Relaxed point defects in BNH2C4 (R3m)

Each is one defect in a periodic cell, named by the atoms that it adds and removes. Nearby atoms may have rearranged, and its site needn't be the most stable one. Unless it was free, the lattice is the bulk crystal's, which may come from another functional.

One C vacancy (B16C63H32N16, charge +2), loosely relaxed in r2SCAN+rVV10:
127
Lattice="-10.045 0 0 -5.0225 -8.6992 0 -5.0225 2.8997 9.9904" pbc="T T T"
H -13.807 -6.536 2.644
H -6.276 -6.534 2.644
H -12.551 -4.353 2.635
H -7.546 -4.358 2.631
H -5.011 -4.359 2.63
H -11.29 -2.175 2.644
H -8.788 -2.176 2.641
H -6.271 -2.18 2.629
H -3.755 -2.182 2.632
H -10.043 -0.002 2.644
H -7.533 -0.002 2.641
H -5.021 0.014 2.633
H -2.504 0.001 2.645
H -11.286 -6.534 2.655
H -8.793 -6.524 2.664
H -10.031 -4.359 2.655
C -16.316 -6.532 3.748
C -13.809 -6.533 3.747
C -15.054 -4.356 3.733
C -12.556 -4.352 3.739
C -7.501 -4.338 3.733
C -13.802 -2.186 3.735
C -11.293 -2.176 3.748
C -8.787 -2.174 3.745
C -6.268 -2.183 3.731
C -12.547 -0.005 3.748
C -10.041 -0.003 3.748
C -7.534 -0.004 3.745
C -5.018 -0.037 3.735
C -11.304 -6.529 3.758
C -8.777 -6.533 3.766
C -10.044 -4.347 3.757
C -15.063 -7.255 4.24
C -12.552 -7.256 4.241
C -7.526 -7.255 4.241
C -13.804 -5.083 4.232
C -11.297 -5.078 4.248
C -6.267 -5.081 4.228
C -12.547 -2.906 4.232
C -10.038 -2.903 4.24
C -7.527 -2.901 4.226
C -5.012 -2.909 4.223
C -11.294 -0.729 4.24
C -8.787 -0.728 4.237
C -6.276 -0.733 4.226
C -3.758 -0.734 4.228
C -10.041 -7.24 4.25
C -8.795 -5.083 4.25
C -8.598 -4.957 5.707
C -5.026 1.224 5.705
C -13.821 -5.065 5.781
C -16.301 -5.048 5.772
C -11.354 -5.039 5.776
C -15.061 -2.899 5.774
C -12.566 -2.89 5.782
C -10.049 -2.892 5.79
C -7.502 -2.88 5.771
C -13.82 -0.754 5.773
C -6.276 -0.757 5.771
C -11.298 -0.72 5.795
C -8.792 -0.72 5.792
C -10.046 1.449 5.795
C -12.557 1.453 5.791
C -7.539 1.453 5.791
H -10.408 -5.582 6.162
C -17.614 -5.809 6.298
C -15.072 -5.806 6.286
C -12.557 -5.802 6.291
C -16.316 -3.618 6.276
C -13.809 -3.623 6.276
C -11.298 -3.617 6.291
C -8.802 -3.635 6.287
C -15.067 -1.454 6.277
C -12.551 -1.439 6.286
C -10.042 -1.447 6.29
C -7.54 -1.442 6.283
C -11.302 0.728 6.29
C -8.788 0.725 6.29
C -6.272 0.747 6.289
C -13.819 0.762 6.298
H -17.603 -5.759 7.396
H -15.072 -5.79 7.389
H -12.559 -5.788 7.393
H -8.756 -3.655 7.387
H -16.312 -3.615 7.379
H -13.813 -3.622 7.38
H -11.31 -3.623 7.392
H -15.068 -1.461 7.38
H -7.526 -1.452 7.386
H -12.564 -1.446 7.389
H -10.042 -1.449 7.394
H -13.857 0.729 7.396
H -11.303 0.728 7.395
H -8.786 0.725 7.394
H -6.231 0.716 7.388
N -18.835 -5.076 9.962
N -16.324 -5.075 9.977
N -13.813 -5.076 9.984
N -11.302 -5.075 9.968
B -17.579 -4.351 9.977
B -15.067 -4.351 9.983
B -12.557 -4.351 9.981
B -10.046 -4.351 9.969
N -17.579 -2.901 9.976
N -15.068 -2.901 9.985
N -12.557 -2.901 9.984
N -10.046 -2.901 9.976
B -16.323 -2.176 9.983
B -13.811 -2.177 9.984
B -11.3 -2.176 9.984
B -8.79 -2.176 9.982
N -16.324 -0.726 9.977
N -13.813 -0.726 9.979
N -11.301 -0.726 9.987
N -8.79 -0.727 9.985
B -15.068 -0.002 9.978
B -12.556 -0.002 9.981
B -10.045 -0.002 9.988
B -7.535 -0.002 9.983
N -15.069 1.448 9.961
N -12.557 1.449 9.97
N -10.046 1.449 9.987
N -7.534 1.448 9.976
B -13.813 2.173 9.967
B -11.301 2.173 9.98
B -8.789 2.173 9.984
B -6.279 2.174 9.969

One C vacancy (B16C63H32N16, charge -2), loosely relaxed in r2SCAN+rVV10:
127
Lattice="-10.045 0 0 -5.0225 -8.6992 0 -5.0225 2.8997 9.9904" pbc="T T T"
N -13.677 -7.896 0.024
N -11.164 -7.896 0.03
N -6.141 -7.867 0.031
B -12.428 -7.176 0.022
B -9.902 -7.175 0.016
B -7.377 -7.175 0.035
B -4.903 -7.173 0.046
N -12.421 -5.72 0.022
N -9.908 -5.72 0.032
B -11.164 -4.989 0.016
B -3.631 -4.993 0.044
N -3.633 -3.546 0.033
B -4.884 -2.821 0.045
N -4.887 -1.374 0.042
N -7.398 -5.714 0.08
N -4.884 -5.712 0.077
B -8.649 -4.995 0.072
B -6.141 -4.996 0.077
N -8.648 -3.551 0.101
N -6.14 -3.546 0.071
B -9.901 -2.802 0.055
B -7.397 -2.822 0.092
N -9.882 -1.384 0.059
N -7.387 -1.374 0.099
B -8.661 -0.661 0.064
B -6.138 -0.65 0.059
H -11.349 -6.55 2.593
H -13.866 -6.544 2.609
H -8.837 -6.532 2.636
H -6.335 -6.549 2.623
H -12.581 -4.368 2.614
H -10.078 -4.354 2.601
H -7.535 -4.359 2.592
H -5.051 -4.375 2.615
H -11.342 -2.18 2.615
H -8.837 -2.187 2.602
H -6.295 -2.208 2.594
H -3.785 -2.198 2.617
H -5.048 -0.058 2.583
H -10.105 -0.017 2.612
H -7.585 -0.024 2.595
H -2.549 -0.006 2.622
C -11.342 -6.555 3.698
C -13.855 -6.548 3.714
C -8.841 -6.536 3.743
C -6.327 -6.542 3.727
C -12.581 -4.376 3.72
C -10.075 -4.363 3.707
C -7.563 -4.363 3.699
C -5.051 -4.373 3.719
C -11.337 -2.19 3.719
C -8.827 -2.192 3.705
C -6.307 -2.2 3.698
C -3.793 -2.2 3.722
C -10.091 -0.017 3.716
C -7.576 -0.024 3.7
C -5.061 -0.031 3.693
C -2.555 -0.013 3.726
C -15.115 -7.267 4.208
C -12.599 -7.274 4.192
C -10.103 -7.275 4.212
C -7.589 -7.26 4.222
C -13.839 -5.099 4.206
C -11.311 -5.113 4.206
C -8.831 -5.074 4.22
C -6.315 -5.091 4.207
C -12.583 -2.927 4.213
C -10.081 -2.915 4.202
C -7.564 -2.913 4.187
C -5.052 -2.923 4.202
C -6.317 -0.753 4.182
C -11.345 -0.739 4.212
C -8.832 -0.743 4.196
C -3.806 -0.746 4.207
C -11.301 -5.123 5.724
C -8.784 -4.987 5.723
C -7.556 -2.899 5.742
C -6.327 -0.769 5.734
C -5.136 1.338 5.714
C -7.574 1.412 5.745
C -16.362 -5.087 5.763
C -13.828 -5.104 5.758
C -15.092 -2.927 5.758
C -12.573 -2.938 5.767
C -10.069 -2.915 5.756
C -13.856 -0.747 5.764
C -11.346 -0.737 5.766
C -8.829 -0.746 5.75
C -10.095 1.432 5.763
C -12.634 1.452 5.773
C -15.099 -5.819 6.247
C -12.537 -5.844 6.236
C -13.831 -3.657 6.248
C -11.286 -3.693 6.248
C -8.803 -3.625 6.228
C -6.309 -3.638 6.24
C -10.086 -1.466 6.243
C -7.566 -1.472 6.222
C -5.063 -1.477 6.237
C -8.834 0.704 6.238
C -6.325 0.672 6.215
C -7.628 -5.791 6.253
C -12.592 -1.476 6.253
C -11.364 0.72 6.255
C -3.861 0.741 6.25
H -12.533 -5.842 7.335
H -16.362 -3.633 7.348
H -8.787 -3.625 7.337
H -15.122 -1.471 7.344
H -10.077 -1.467 7.349
H -7.557 -1.471 7.33
H -8.822 0.704 7.344
H -6.318 0.664 7.321
H -17.661 -5.777 7.361
H -15.094 -5.818 7.353
H -13.837 -3.66 7.353
H -11.29 -3.705 7.352
H -12.594 -1.475 7.359
H -13.919 0.729 7.357
H -11.355 0.717 7.361
H -5.983 2.313 8.306
B -6.106 2.266 9.523
N -7.413 1.519 9.9
N -13.675 -4.994 9.977
N -16.184 -0.647 9.988
B -7.397 0.098 9.968
B -8.635 2.242 9.97

One C vacancy (B16C63H32N16, charge +1, atomic moments summing to 0.7 μB), loosely relaxed in r2SCAN+rVV10:
127
Lattice="-10.045 0 0 -5.0225 -8.6992 0 -5.0225 2.8997 9.9904" pbc="T T T"
N -10.044 -5.802 -0.001
N -6.277 -3.628 0
H -13.801 -6.53 2.641
H -8.781 -6.524 2.638
H -6.268 -6.531 2.635
H -12.549 -4.351 2.636
H -7.54 -4.349 2.628
H -5.012 -4.35 2.629
H -11.289 -2.178 2.639
H -8.79 -2.177 2.642
H -6.279 -2.171 2.635
H -3.76 -2.18 2.629
H -10.036 -0.002 2.64
H -7.53 0.007 2.642
H -5.023 -0.004 2.624
H -2.498 -0.002 2.634
H -11.291 -6.514 2.656
H -10.043 -4.36 2.656
C -16.314 -6.531 3.74
C -13.804 -6.527 3.746
C -8.774 -6.535 3.741
C -15.056 -4.349 3.733
C -12.553 -4.349 3.741
C -7.509 -4.342 3.731
C -11.295 -2.176 3.744
C -8.787 -2.175 3.747
C -6.272 -2.173 3.739
C -3.76 -2.178 3.734
C -12.546 -0.004 3.739
C -10.038 -0.002 3.746
C -7.53 0.002 3.748
C -5.016 -0.013 3.729
C -11.297 -6.522 3.76
C -10.046 -4.35 3.76
C -15.06 -7.251 4.235
C -7.525 -7.254 4.231
C -12.55 -7.248 4.242
C -10.034 -7.243 4.235
C -13.808 -5.077 4.233
C -8.796 -5.091 4.24
C -6.269 -5.079 4.225
C -12.553 -2.9 4.231
C -10.042 -2.903 4.24
C -7.53 -2.901 4.231
C -5.018 -2.901 4.226
C -11.293 -0.727 4.234
C -8.783 -0.726 4.237
C -6.274 -0.724 4.231
C -3.759 -0.729 4.224
C -11.301 -5.072 4.255
C -8.617 -5 5.707
C -4.996 1.292 5.721
C -16.304 -5.062 5.772
C -13.823 -5.068 5.784
C -11.364 -5.027 5.795
C -15.065 -2.897 5.779
C -12.566 -2.886 5.784
C -10.052 -2.904 5.79
C -7.513 -2.896 5.779
C -13.806 -0.74 5.778
C -11.294 -0.73 5.789
C -8.785 -0.727 5.791
C -6.272 -0.736 5.785
C -12.545 1.437 5.782
C -10.037 1.445 5.791
C -7.528 1.456 5.794
H -10.472 -5.538 6.207
C -17.602 -5.822 6.286
C -15.074 -5.806 6.281
C -12.577 -5.795 6.293
C -8.809 -3.655 6.285
C -16.319 -3.626 6.277
C -13.817 -3.621 6.276
C -11.322 -3.604 6.289
C -15.063 -1.452 6.277
C -10.037 -1.454 6.285
C -7.533 -1.452 6.282
C -12.555 -1.445 6.277
C -13.803 0.727 6.28
C -11.293 0.72 6.282
C -8.781 0.722 6.286
C -6.264 0.743 6.285
H -17.595 -5.782 7.386
H -15.076 -5.797 7.385
H -12.586 -5.792 7.397
H -8.776 -3.678 7.386
H -16.313 -3.629 7.381
H -13.818 -3.621 7.381
H -11.326 -3.597 7.393
H -15.059 -1.457 7.382
H -10.04 -1.453 7.39
H -7.527 -1.458 7.387
H -12.561 -1.448 7.382
H -13.828 0.717 7.382
H -11.295 0.72 7.388
H -8.785 0.721 7.391
H -6.234 0.736 7.387
N -18.835 -5.077 9.968
N -16.323 -5.078 9.982
N -13.812 -5.077 9.987
N -11.301 -5.077 9.972
B -17.578 -4.353 9.98
B -15.067 -4.353 9.987
B -12.556 -4.353 9.983
B -10.045 -4.353 9.973
N -17.578 -2.903 9.981
N -12.557 -2.902 9.989
N -10.045 -2.902 9.98
B -16.322 -2.178 9.987
B -13.811 -2.177 9.989
B -11.3 -2.179 9.986
B -8.788 -2.178 9.985
N -16.323 -0.727 9.985
N -13.81 -0.726 9.987
N -8.789 -0.728 9.988
B -15.067 -0.003 9.982
B -12.554 -0.003 9.986
B -10.044 -0.003 9.989
B -7.533 -0.003 9.986
N -15.068 1.447 9.971
N -12.557 1.447 9.979
N -10.044 1.448 9.989
N -7.533 1.447 9.982
B -13.812 2.172 9.973
B -11.3 2.17 9.985
B -8.788 2.172 9.987
B -6.278 2.172 9.974

One C vacancy (B16C63H32N16, charge -1, atomic moments summing to 0.6 μB), loosely relaxed in r2SCAN+rVV10:
127
Lattice="-10.045 0 0 -5.0225 -8.6992 0 -5.0225 2.8997 9.9904" pbc="T T T"
N -13.668 -7.892 0.017
N -11.156 -7.892 0.016
N -6.131 -7.865 0.033
B -12.419 -7.172 0.016
B -9.894 -7.169 0.008
B -7.368 -7.173 0.036
B -4.894 -7.168 0.044
N -12.414 -5.717 0.014
N -9.898 -5.714 0.024
B -11.157 -4.987 0.007
B -3.624 -4.987 0.045
N -3.622 -3.54 0.042
B -9.894 -2.795 0.047
N -4.878 -1.369 0.044
B -6.129 -0.645 0.049
N -7.388 -5.713 0.082
N -4.876 -5.707 0.08
B -8.638 -4.992 0.066
B -6.132 -4.99 0.079
N -8.643 -3.547 0.093
N -6.133 -3.54 0.075
B -7.391 -2.819 0.086
B -4.875 -2.818 0.052
N -9.876 -1.376 0.05
N -7.378 -1.371 0.088
B -8.651 -0.657 0.055
H -6.325 -6.553 2.622
H -13.864 -6.548 2.611
H -11.344 -6.549 2.598
H -8.825 -6.546 2.617
H -12.595 -4.365 2.603
H -10.081 -4.361 2.602
H -7.553 -4.368 2.598
H -5.061 -4.376 2.615
H -11.342 -2.185 2.617
H -8.835 -2.192 2.609
H -6.308 -2.21 2.605
H -3.795 -2.199 2.617
H -10.1 -0.024 2.616
H -7.583 -0.027 2.602
H -5.05 -0.049 2.592
H -2.544 -0.019 2.62
C -13.853 -6.55 3.715
C -11.339 -6.552 3.702
C -8.832 -6.546 3.721
C -6.322 -6.549 3.725
C -12.595 -4.372 3.707
C -10.081 -4.372 3.705
C -7.564 -4.369 3.702
C -5.059 -4.376 3.718
C -11.338 -2.197 3.721
C -8.83 -2.197 3.713
C -6.315 -2.202 3.709
C -3.801 -2.201 3.721
C -10.088 -0.022 3.72
C -7.576 -0.024 3.707
C -5.06 -0.035 3.697
C -2.551 -0.02 3.724
C -15.11 -7.271 4.21
C -12.595 -7.274 4.197
C -10.09 -7.274 4.197
C -7.581 -7.268 4.216
C -13.847 -5.1 4.204
C -11.327 -5.105 4.201
C -8.832 -5.092 4.203
C -6.318 -5.098 4.208
C -12.59 -2.928 4.209
C -10.083 -2.925 4.204
C -7.572 -2.923 4.196
C -5.059 -2.925 4.203
C -6.318 -0.753 4.189
C -11.343 -0.747 4.213
C -8.83 -0.748 4.202
C -3.806 -0.749 4.206
C -11.378 -5.076 5.707
C -8.764 -5.019 5.708
C -6.325 -0.759 5.742
C -5.096 1.322 5.7
C -7.573 1.422 5.749
C -16.365 -5.086 5.763
C -13.847 -5.094 5.755
C -15.105 -2.921 5.757
C -12.592 -2.925 5.763
C -10.081 -2.917 5.759
C -7.567 -2.909 5.751
C -13.859 -0.748 5.763
C -11.345 -0.743 5.768
C -8.829 -0.745 5.757
C -12.617 1.439 5.77
C -10.09 1.432 5.766
C -12.561 -5.835 6.24
C -11.31 -3.675 6.248
C -13.845 -3.649 6.247
C -8.828 -3.639 6.238
C -6.318 -3.64 6.247
C -10.086 -1.468 6.247
C -7.572 -1.47 6.238
C -5.067 -1.473 6.244
C -8.83 0.705 6.243
C -6.324 0.693 6.228
C -15.107 -5.821 6.251
C -7.613 -5.814 6.255
C -12.597 -1.471 6.254
C -11.353 0.712 6.253
C -3.833 0.729 6.253
H -12.542 -5.827 7.338
H -11.315 -3.698 7.35
H -8.819 -3.654 7.342
H -15.122 -1.467 7.349
H -7.565 -1.468 7.343
H -8.818 0.708 7.348
H -6.307 0.699 7.328
H -17.665 -5.797 7.357
H -15.1 -5.818 7.356
H -13.847 -3.653 7.352
H -16.366 -3.635 7.352
H -12.598 -1.473 7.359
H -10.08 -1.471 7.352
H -13.904 0.733 7.356
H -11.348 0.711 7.359
H -5.988 2.323 8.302
B -6.102 2.272 9.529
N -7.404 1.524 9.906
N -13.668 -4.989 9.976
N -16.173 -0.644 9.981
B -7.385 0.103 9.973
B -8.627 2.247 9.972

One B vacancy (B15C64H32N16, charge -1, atomic moments summing to 1.6 μB), loosely relaxed in r2SCAN+rVV10:
127
Lattice="-10.045 0 0 -5.0225 -8.6992 0 -5.0225 2.8997 9.9904" pbc="T T T"
H -13.812 -6.523 2.628
H -11.302 -6.524 2.629
H -8.789 -6.524 2.629
H -6.278 -6.523 2.629
H -12.559 -4.347 2.627
H -10.045 -4.348 2.628
H -7.531 -4.347 2.627
H -5.023 -4.339 2.625
H -11.301 -2.174 2.628
H -8.789 -2.175 2.628
H -6.27 -2.179 2.625
H -3.775 -2.179 2.625
H -10.045 0.001 2.628
H -7.533 0 2.628
H -5.023 -0.003 2.627
H -2.512 0 2.628
C -13.812 -6.525 3.733
C -11.3 -6.525 3.734
C -8.789 -6.525 3.734
C -6.278 -6.524 3.733
C -7.533 -4.35 3.731
C -12.556 -4.35 3.731
C -10.044 -4.35 3.733
C -5.022 -4.349 3.729
C -11.3 -2.175 3.733
C -8.789 -2.176 3.733
C -6.277 -2.175 3.729
C -3.767 -2.175 3.729
C -10.044 0 3.734
C -7.533 -0.001 3.733
C -5.022 0 3.731
C -2.511 -0.001 3.733
C -15.067 -7.249 4.221
C -12.556 -7.25 4.221
C -10.045 -7.25 4.22
C -7.533 -7.25 4.221
C -13.812 -5.074 4.219
C -11.301 -5.074 4.22
C -8.789 -5.074 4.22
C -6.277 -5.073 4.219
C -12.557 -2.9 4.219
C -10.045 -2.899 4.221
C -7.532 -2.9 4.219
C -5.022 -2.899 4.22
C -11.3 -0.725 4.221
C -8.789 -0.726 4.221
C -6.278 -0.726 4.219
C -3.767 -0.725 4.219
C -16.323 -5.073 5.775
C -13.813 -5.073 5.775
C -11.301 -5.073 5.776
C -8.79 -5.073 5.776
C -15.068 -2.899 5.775
C -12.557 -2.898 5.775
C -10.046 -2.897 5.777
C -7.535 -2.898 5.775
C -13.813 -0.724 5.775
C -11.301 -0.723 5.777
C -8.79 -0.723 5.777
C -6.279 -0.723 5.775
C -12.556 1.451 5.777
C -10.045 1.451 5.777
C -7.535 1.451 5.777
C -5.023 1.451 5.776
C -17.579 -5.797 6.264
C -15.069 -5.797 6.264
C -12.557 -5.797 6.263
C -10.046 -5.797 6.263
C -16.324 -3.622 6.263
C -13.813 -3.623 6.263
C -11.302 -3.622 6.263
C -8.79 -3.622 6.264
C -15.069 -1.448 6.263
C -12.557 -1.448 6.264
C -10.046 -1.447 6.267
C -7.535 -1.448 6.264
C -13.813 0.726 6.263
C -11.301 0.727 6.267
C -8.791 0.727 6.267
C -6.279 0.727 6.263
H -17.578 -5.798 7.368
H -15.068 -5.802 7.369
H -12.558 -5.798 7.368
H -10.045 -5.798 7.368
H -16.324 -3.624 7.368
H -13.812 -3.624 7.368
H -11.301 -3.622 7.368
H -8.789 -3.622 7.368
H -15.068 -1.448 7.367
H -12.554 -1.447 7.368
H -10.045 -1.439 7.371
H -7.538 -1.447 7.368
H -13.812 0.725 7.368
H -11.292 0.721 7.371
H -8.798 0.722 7.371
H -6.279 0.725 7.368
N -18.837 -5.076 9.981
N -16.325 -5.07 9.982
N -13.808 -5.07 9.982
N -11.298 -5.078 9.981
B -17.578 -4.352 9.982
B -15.066 -4.352 9.982
B -12.556 -4.352 9.982
B -10.045 -4.346 9.981
N -17.574 -2.908 9.982
N -15.065 -2.9 9.983
N -12.56 -2.91 9.982
N -10.045 -2.908 9.983
B -16.325 -2.177 9.982
B -13.807 -2.175 9.983
B -11.29 -2.167 9.983
B -8.799 -2.161 9.984
N -11.375 -0.769 9.986
N -8.723 -0.761 9.985
N -16.314 -0.729 9.982
N -13.821 -0.727 9.983
B -15.069 0.002 9.982
B -12.542 0.004 9.984
B -7.549 0.003 9.984
N -15.066 1.454 9.981
N -12.565 1.454 9.982
N -10.046 1.533 9.981
N -7.528 1.455 9.982
B -13.808 2.173 9.982
B -11.299 2.158 9.981
B -8.793 2.158 9.982
B -6.281 2.171 9.982

One B vacancy (B15C64H32N16, charge -3), loosely relaxed in r2SCAN+rVV10:
127
Lattice="-10.045 0 0 -5.0225 -8.6992 0 -5.0225 2.8997 9.9904" pbc="T T T"
N -7.543 -5.815 0.018
B -5.024 -7.22 0.071
B -7.507 -2.944 0.109
B -2.542 -2.944 0.144
N -5.024 -5.792 0.254
B -6.302 -5.007 0.274
B -3.743 -5.01 0.289
N -6.402 -3.655 0.501
N -3.64 -3.662 0.564
H -13.812 -6.513 2.621
H -11.303 -6.52 2.621
H -8.788 -6.521 2.62
H -6.279 -6.514 2.618
H -12.574 -4.332 2.622
H -10.045 -4.345 2.624
H -7.52 -4.334 2.621
H -5.019 -4.309 2.616
H -11.308 -2.176 2.624
H -8.785 -2.176 2.623
H -6.261 -2.203 2.615
H -3.783 -2.207 2.616
H -10.045 -0.001 2.616
H -7.532 0.001 2.619
H -5.023 0.001 2.619
H -2.514 0 2.618
C -13.812 -6.521 3.724
C -11.302 -6.523 3.726
C -8.787 -6.524 3.725
C -6.278 -6.519 3.721
C -12.555 -4.349 3.726
C -10.044 -4.348 3.729
C -7.535 -4.349 3.724
C -5.022 -4.344 3.717
C -11.303 -2.172 3.728
C -8.787 -2.174 3.727
C -6.275 -2.175 3.72
C -3.769 -2.176 3.72
C -10.044 0.002 3.721
C -7.532 0.001 3.724
C -5.022 0.003 3.723
C -2.513 0.001 3.723
C -15.07 -7.246 4.213
C -12.559 -7.247 4.216
C -10.045 -7.244 4.216
C -7.53 -7.248 4.217
C -13.814 -5.069 4.216
C -11.301 -5.072 4.218
C -8.789 -5.074 4.217
C -6.277 -5.069 4.215
C -12.559 -2.9 4.218
C -10.046 -2.895 4.217
C -7.53 -2.899 4.217
C -5.023 -2.899 4.221
C -11.3 -0.719 4.216
C -8.79 -0.722 4.216
C -6.277 -0.725 4.213
C -3.768 -0.726 4.213
C -16.322 -5.073 5.77
C -13.812 -5.075 5.77
C -11.299 -5.073 5.774
C -8.788 -5.072 5.773
C -15.066 -2.898 5.774
C -12.555 -2.897 5.773
C -10.044 -2.897 5.774
C -7.534 -2.897 5.772
C -13.812 -0.724 5.77
C -11.301 -0.725 5.772
C -8.787 -0.725 5.772
C -6.277 -0.724 5.769
C -12.554 1.448 5.773
C -7.536 1.449 5.772
C -5.023 1.446 5.772
C -10.042 1.452 5.766
C -17.578 -5.799 6.261
C -15.069 -5.797 6.261
C -12.556 -5.799 6.263
C -10.044 -5.8 6.262
C -16.323 -3.622 6.264
C -13.812 -3.624 6.264
C -11.3 -3.622 6.265
C -8.789 -3.621 6.266
C -15.068 -1.448 6.264
C -12.557 -1.447 6.266
C -10.044 -1.445 6.267
C -7.532 -1.447 6.266
C -13.811 0.725 6.264
C -11.297 0.726 6.264
C -8.791 0.725 6.266
C -6.28 0.725 6.264
H -17.574 -5.802 7.365
H -15.068 -5.827 7.364
H -12.559 -5.802 7.366
H -10.043 -5.802 7.366
H -16.325 -3.628 7.368
H -13.809 -3.629 7.368
H -11.299 -3.622 7.37
H -8.788 -3.621 7.37
H -15.067 -1.443 7.368
H -12.553 -1.442 7.37
H -10.045 -1.435 7.372
H -7.534 -1.444 7.37
H -13.805 0.723 7.367
H -11.267 0.73 7.368
H -8.821 0.73 7.37
H -6.283 0.722 7.367
N -10.044 1.533 9.409
B -11.237 2.144 9.743
B -8.854 2.14 9.759
N -16.324 -5.066 9.933
N -13.813 -5.07 9.935
B -15.067 -4.355 9.925
N -15.072 -2.903 9.917
B -16.33 -2.18 9.929
B -13.81 -2.184 9.937
N -16.307 -0.735 9.888
N -13.836 -0.74 9.89
B -15.07 -0.012 9.88
N -12.546 1.439 9.903
N -7.547 1.439 9.942
N -15.071 1.451 9.938
B -13.787 2.159 9.938
N -18.838 -5.076 9.983
N -11.301 -5.072 9.982
B -17.57 -4.351 9.973
B -12.571 -4.35 9.982
N -17.575 -2.913 9.987
B -6.306 2.161 9.952

One B vacancy (B15C64H32N16, charge -2, atomic moments summing to 0.8 μB), loosely relaxed in r2SCAN+rVV10:
127
Lattice="-10.045 0 0 -5.0225 -8.6992 0 -5.0225 2.8997 9.9904" pbc="T T T"
B -12.547 -7.265 0.013
B -7.544 -7.255 0.018
B -5.025 -7.266 0.029
N -12.556 -5.818 0.042
N -10.056 -5.79 0.023
B -11.315 -5.071 0.023
B -8.789 -5.081 0.042
N -11.304 -3.623 0.002
N -8.79 -3.634 0.027
N -7.545 -5.819 0.065
N -5.027 -5.834 0.101
B -3.786 -5.077 0.083
N -3.713 -3.686 0.097
B -7.468 -2.927 0.077
B -6.283 -5.066 0.152
N -6.317 -3.694 0.279
H -13.811 -6.519 2.625
H -11.302 -6.522 2.628
H -8.789 -6.521 2.628
H -6.281 -6.518 2.626
H -12.562 -4.341 2.625
H -10.045 -4.344 2.628
H -7.526 -4.339 2.625
H -5.027 -4.328 2.622
H -11.303 -2.172 2.627
H -8.787 -2.173 2.627
H -6.27 -2.185 2.622
H -3.777 -2.181 2.622
H -10.046 -0.001 2.625
H -7.532 0.001 2.626
H -5.023 0.001 2.624
H -2.514 0.002 2.626
C -13.812 -6.522 3.729
C -11.301 -6.522 3.731
C -8.789 -6.522 3.731
C -6.279 -6.521 3.729
C -12.556 -4.347 3.728
C -10.045 -4.346 3.732
C -7.534 -4.347 3.728
C -5.023 -4.346 3.724
C -11.301 -2.172 3.731
C -8.788 -2.172 3.731
C -6.277 -2.173 3.725
C -3.768 -2.173 3.726
C -10.045 0.002 3.729
C -7.533 0.002 3.73
C -5.023 0.002 3.728
C -2.511 0.002 3.73
C -15.068 -7.246 4.218
C -12.558 -7.247 4.221
C -10.046 -7.247 4.22
C -7.534 -7.246 4.221
C -13.813 -5.07 4.218
C -11.302 -5.071 4.22
C -8.789 -5.071 4.22
C -6.279 -5.07 4.218
C -12.558 -2.896 4.219
C -10.046 -2.895 4.221
C -7.533 -2.897 4.22
C -5.023 -2.897 4.22
C -11.301 -0.721 4.221
C -8.79 -0.722 4.221
C -6.278 -0.724 4.218
C -3.768 -0.723 4.218
C -16.323 -5.072 5.772
C -13.814 -5.072 5.772
C -11.302 -5.072 5.775
C -8.79 -5.072 5.775
C -15.068 -2.897 5.774
C -12.557 -2.896 5.775
C -10.046 -2.895 5.777
C -7.535 -2.896 5.775
C -13.812 -0.722 5.774
C -11.301 -0.72 5.776
C -8.791 -0.72 5.776
C -6.279 -0.722 5.774
C -12.554 1.452 5.777
C -10.045 1.453 5.77
C -7.537 1.452 5.776
C -5.023 1.452 5.775
C -17.579 -5.796 6.264
C -15.069 -5.796 6.264
C -12.559 -5.796 6.264
C -10.046 -5.796 6.264
C -16.324 -3.621 6.264
C -13.813 -3.622 6.264
C -11.302 -3.621 6.265
C -8.791 -3.621 6.266
C -15.069 -1.446 6.264
C -12.557 -1.446 6.266
C -10.046 -1.444 6.27
C -7.536 -1.446 6.265
C -13.812 0.728 6.265
C -11.299 0.729 6.269
C -8.793 0.729 6.269
C -6.28 0.729 6.264
H -17.575 -5.798 7.368
H -15.068 -5.817 7.366
H -12.561 -5.797 7.367
H -10.046 -5.797 7.368
H -16.324 -3.625 7.368
H -13.812 -3.625 7.368
H -11.302 -3.62 7.369
H -8.79 -3.621 7.37
H -15.068 -1.445 7.368
H -12.553 -1.444 7.37
H -10.045 -1.433 7.373
H -7.539 -1.443 7.369
H -13.809 0.726 7.368
H -11.273 0.731 7.372
H -8.819 0.731 7.372
H -6.282 0.727 7.368
N -10.032 1.544 9.488
B -11.234 2.157 9.788
B -8.845 2.173 9.771
N -12.534 1.437 9.934
N -7.54 1.456 9.893
N -18.832 -5.092 9.984
N -16.319 -5.061 9.967
N -13.81 -5.058 9.965
N -11.305 -5.089 9.987
B -15.065 -4.343 9.98
B -15.062 -0.01 9.987
B -7.582 0.006 9.98
N -15.062 1.442 9.978
B -13.781 2.149 9.967
B -6.29 2.158 9.955
